Relaxed point defects in HgAlGaLi2S5 (C2)

Each is one defect in a periodic cell, named by the atoms that it adds and removes. Nearby atoms may have rearranged, and its site needn't be the most stable one. Unless it was free, the lattice is the bulk crystal's, which may come from another functional.

P in place of one S atom (Al6Ga6Hg6Li12PS29, charge -1), loosely relaxed in r2SCAN:
60
Lattice="5.9884 8.3595 -0.0014 5.9884 -8.3595 -0.0014 -0.4524 0 -12.6013" pbc="T T T"
P 5.528 -2.916 -12.597
S 5.534 8.266 -12.6
Ga 7.368 -4.173 -12.007
Ga 1.379 -1.374 -11.996
Ga 7.348 1.345 -11.953
S 3.055 0.102 -11.455
S 9.078 -2.686 -11.428
S 8.992 2.874 -11.414
Hg 5.182 -1.534 -10.63
Hg 5.088 -6.811 -10.423
Hg 5.114 4.273 -10.445
S 7.016 -5.311 -10.098
S 6.88 0.267 -10.066
S 6.973 5.866 -10.105
Li 2.651 -4.087 -9.381
Li 8.583 -1.299 -9.423
Li 2.662 1.431 -9.405
S 4.419 -2.734 -8.556
S 10.379 0.044 -8.606
S 4.408 2.829 -8.586
Li 6.312 -4.12 -8.074
Li 6.305 1.462 -8.058
Li 6.304 7.037 -8.075
S 8.233 -2.744 -7.465
S 2.236 0.031 -7.432
S 8.226 2.822 -7.435
Al 3.921 -1.398 -6.858
Al 9.899 1.379 -6.873
Al 3.913 4.184 -6.876
S 5.747 -5.764 -6.3
S 5.749 -0.163 -6.297
S 5.754 5.399 -6.296
Al 7.579 -1.399 -5.745
Al 1.601 1.386 -5.727
Al 7.595 4.18 -5.726
S 9.263 0.029 -5.164
S 3.278 2.826 -5.167
S 3.267 -2.739 -5.136
Li 5.182 -4.123 -4.526
Li 5.2 1.467 -4.537
Li 5.204 7.048 -4.522
S 7.085 -2.739 -4.048
S 1.128 0.053 -3.992
S 7.105 2.827 -4.013
Li 8.864 -4.079 -3.223
Li 2.92 -1.292 -3.176
Li 8.85 1.421 -3.182
S 4.496 -5.319 -2.498
S 4.63 0.268 -2.53
S 4.54 5.871 -2.494
Hg 6.451 -6.783 -2.172
Hg 6.413 4.294 -2.172
Hg 6.313 -1.548 -1.974
S 2.445 -2.688 -1.163
S 2.528 2.884 -1.178
S 8.453 0.092 -1.141
Ga 4.149 -4.187 -0.585
Ga 10.135 -1.371 -0.601
Ga 4.172 1.35 -0.643
S 5.989 2.66 -0.002

P in place of one S atom (Al6Ga6Hg6Li12PS29, charge +1), loosely relaxed in r2SCAN:
60
Lattice="5.9884 8.3595 -0.0014 5.9884 -8.3595 -0.0014 -0.4524 0 -12.6013" pbc="T T T"
S 11.451 -0.033 -12.572
S 5.522 2.661 -12.597
Ga 7.379 -4.267 -12.105
Ga 1.271 -1.335 -11.971
Ga 7.312 1.38 -11.993
S 8.975 -2.697 -11.497
S 3.029 0.094 -11.469
S 8.935 2.849 -11.271
Hg 5.017 4.315 -10.399
Hg 5.173 -6.838 -10.294
Hg 4.928 -1.093 -10.153
S 6.989 -5.246 -10.142
S 6.953 0.218 -10.128
S 6.889 5.901 -10.096
Li 8.604 -1.387 -9.441
Li 2.589 1.463 -9.391
Li 8.461 4.266 -9.319
S 4.32 -2.798 -8.572
S 10.344 0.011 -8.605
S 4.406 2.77 -8.613
Li 6.311 -4.103 -8.08
Li 6.344 1.45 -8.088
Li 6.273 7.022 -8.02
S 8.26 -2.794 -7.507
S 2.223 0.004 -7.428
S 8.229 2.807 -7.412
Al 9.918 1.383 -6.886
Al 3.924 4.125 -6.887
Al 3.899 -1.422 -6.829
S 5.765 -0.206 -6.367
S 5.759 -5.751 -6.306
S 5.76 5.338 -6.286
Al 7.607 -1.426 -5.815
Al 1.612 1.39 -5.736
Al 7.613 4.158 -5.707
S 9.29 -0.01 -5.223
S 3.321 2.775 -5.168
S 3.286 -2.763 -5.109
Li 5.268 -4.052 -4.583
Li 5.294 1.447 -4.585
Li 5.182 6.995 -4.577
S 7.158 -2.733 -4.092
S 1.069 0.029 -4.025
S 7.232 2.803 -3.954
Li 8.903 -4.095 -3.29
Li 8.841 1.259 -3.289
Li 2.898 -1.306 -3.193
S 4.618 0.259 -2.569
S 4.513 5.907 -2.518
Hg 6.244 4.224 -2.255
Hg 6.678 -6.942 -2.089
Hg 6.432 -1.362 -2.124
S 5.187 -4.771 -1.997
S 8.493 0.167 -1.181
S 2.653 2.856 -1.235
S 2.297 -2.658 -1.133
Ga 4.239 1.308 -0.659
P 5.966 -3.284 -0.582
Ga 10.116 -1.37 -0.614
Ga 3.825 -4.013 -0.227

P in place of one S atom (Al6Ga6Hg6Li12PS29, charge +3), loosely relaxed in r2SCAN:
60
Lattice="5.9884 8.3595 -0.0014 5.9884 -8.3595 -0.0014 -0.4524 0 -12.6013" pbc="T T T"
S 5.47 -2.881 -12.589
S 5.353 8.096 -12.53
Ga 1.486 -1.307 -12.092
Ga 7.243 -4.207 -12.033
Ga 7.433 1.36 -11.968
S 8.965 -2.777 -11.583
S 3.036 0.165 -11.372
S 9.148 2.758 -11.407
Hg 4.788 3.998 -10.637
P 10.914 -0.614 -10.45
Hg 5.18 -1.328 -10.385
S 6.424 6.243 -10.168
S 7.007 0.272 -10.067
Hg 5.923 -6.88 -9.97
S 7.184 -4.922 -9.886
Li 8.545 -1.467 -9.593
Li 2.879 -4.47 -9.343
Li 2.843 1.604 -9.302
S 4.187 -2.688 -8.614
S 4.606 2.904 -8.495
Li 6.343 1.363 -8.014
Li 6.217 -3.831 -7.936
Li 6.811 6.711 -7.823
S 8.308 -2.606 -7.463
S 2.264 0.134 -7.453
S 8.175 2.809 -7.346
Al 3.9 -1.345 -6.837
Al 3.912 4.251 -6.844
S 5.756 -5.729 -6.339
S 5.748 -0.182 -6.261
Al 9.744 1.74 -6.267
S 5.731 5.449 -6.202
Al 7.573 -1.392 -5.703
Al 1.636 1.413 -5.705
Al 7.526 4.221 -5.641
S 3.234 -2.711 -5.153
S 3.261 2.877 -5.168
S 9.31 -0.008 -5.058
Li 5.168 -3.994 -4.504
Li 5.158 1.489 -4.534
Li 5.273 7.075 -4.494
S 7.14 -2.783 -4.007
S 1.167 0.062 -3.982
S 7.126 2.778 -3.999
Li 8.869 -4.175 -3.16
Li 2.902 -1.357 -3.146
Li 8.837 1.425 -3.074
S 4.55 5.794 -2.618
Hg 6.336 -6.619 -2.478
S 4.416 -5.197 -2.503
S 4.481 0.313 -2.499
Hg 6.301 -1.281 -2.295
Hg 6.385 4.226 -2.178
S 8.368 0.048 -1.173
S 2.438 -2.733 -1.109
S 2.37 2.812 -1.122
Ga 9.962 -1.526 -0.786
Ga 4.116 1.386 -0.603
Ga 4.133 -4.217 -0.505
S 6.011 2.621 -0.036

P in place of one S atom (Al6Ga6Hg6Li12PS29, charge +2, atomic moments summing to 0.5 μB), loosely relaxed in r2SCAN:
60
Lattice="5.9884 8.3595 -0.0014 5.9884 -8.3595 -0.0014 -0.4524 0 -12.6013" pbc="T T T"
S 5.639 2.646 -12.443
Ga 7.432 -4.243 -12.033
Ga 1.37 -1.363 -12.046
Ga 7.591 1.528 -11.977
S 9.152 3.088 -11.481
S 9.046 -2.724 -11.391
S 3.086 0.123 -11.431
Hg 4.629 -1.693 -10.708
Hg 5.132 -6.902 -10.522
Hg 5.148 4.34 -10.3
S 6.977 -5.336 -10.134
S 7.021 5.911 -10.116
S 7.524 0.488 -9.812
Li 7.693 -1.953 -9.541
Li 2.645 1.45 -9.387
Li 2.721 -4.048 -9.333
P 9.476 0.415 -9.047
S 4.398 2.805 -8.574
S 4.637 -2.741 -8.545
Li 6.422 -4.274 -8.016
Li 6.472 6.834 -7.983
Li 6.278 1.546 -7.865
S 2.264 -0.02 -7.491
S 8.271 -2.762 -7.419
S 8.141 2.978 -7.365
Al 3.971 -1.372 -6.854
Al 9.663 1.443 -6.774
Al 3.923 4.133 -6.832
S 5.692 -5.945 -6.448
S 5.782 -0.164 -6.235
S 5.7 5.418 -6.208
Al 1.585 1.285 -5.759
Al 7.584 -1.438 -5.707
Al 7.571 4.274 -5.603
S 3.346 -2.726 -5.156
S 3.213 2.769 -5.178
S 9.23 0.015 -5.123
Li 5.237 -4.168 -4.642
Li 5.204 1.529 -4.521
Li 5.162 7.038 -4.439
S 7.163 -2.823 -4.012
S 1.144 -0.032 -4.019
S 7.129 2.851 -3.941
Li 2.991 -1.271 -3.23
Li 2.966 4.198 -3.195
Li 8.887 1.458 -3.138
S 4.588 -5.285 -2.578
S 4.619 0.341 -2.499
Hg 6.47 -1.211 -2.355
S 4.544 5.832 -2.424
Hg 6.485 -6.813 -2.287
Hg 6.464 4.328 -2.107
S 2.536 -2.607 -1.219
S 2.562 2.834 -1.169
S 8.494 0.105 -1.066
Ga 4.213 -4.113 -0.738
Ga 10.161 -1.398 -0.552
Ga 4.289 1.41 -0.594
S 6.095 -2.877 -0.119
S 6.018 8.275 -0.054

P in place of one S atom (Al6Ga6Hg6Li12PS29, atomic moments summing to 0.5 μB), loosely relaxed in r2SCAN:
60
Lattice="5.9884 8.3595 -0.0014 5.9884 -8.3595 -0.0014 -0.4524 0 -12.6013" pbc="T T T"
S 5.581 2.671 -12.587
Ga 7.383 -4.182 -12.07
Ga 1.387 -1.372 -12.027
Ga 7.435 1.408 -11.985
S 9.085 -2.73 -11.509
S 3.081 0.11 -11.439
S 9.083 2.918 -11.448
Hg 5.122 -1.235 -10.395
Hg 5.12 4.271 -10.412
Hg 5.14 -6.781 -10.135
S 7.019 -5.227 -10.135
S 7.064 0.278 -10.079
S 6.984 5.856 -10.142
Li 8.473 -1.612 -9.489
Li 2.63 -4.115 -9.417
Li 2.616 1.466 -9.411
P 10.189 -0.014 -8.66
S 4.405 -2.752 -8.605
S 4.402 2.802 -8.591
Li 6.293 -4.145 -8.057
Li 6.317 1.449 -8.05
Li 6.356 6.898 -8.079
S 2.207 0.01 -7.466
S 8.197 -2.794 -7.407
S 8.188 2.855 -7.432
Al 3.903 -1.411 -6.881
Al 3.897 4.138 -6.864
Al 9.818 1.389 -6.82
S 5.727 -5.803 -6.314
S 5.74 -0.197 -6.302
S 5.716 5.381 -6.287
Al 7.569 -1.419 -5.708
Al 1.583 1.352 -5.738
Al 7.57 4.186 -5.712
S 3.277 -2.757 -5.169
S 3.268 2.776 -5.169
S 9.215 0.031 -5.102
Li 5.195 -4.133 -4.556
Li 5.207 1.456 -4.54
Li 5.17 7.042 -4.541
S 7.109 -2.783 -4.001
S 1.123 -0.005 -4.025
S 7.109 2.827 -3.999
Li 2.938 -1.304 -3.224
Li 8.892 1.495 -3.172
Li 2.923 4.231 -3.224
S 4.585 -5.28 -2.503
S 4.591 0.29 -2.502
S 4.561 5.858 -2.516
Hg 6.411 -6.917 -2.171
Hg 6.46 -1.289 -2.173
Hg 6.463 4.331 -2.175
S 2.518 -2.659 -1.19
S 8.506 0.109 -1.156
S 2.507 2.86 -1.203
Ga 4.18 -4.167 -0.617
Ga 10.203 -1.372 -0.63
Ga 4.201 1.399 -0.611
S 6.007 -2.871 -0.005
S 6.013 8.276 -0.004
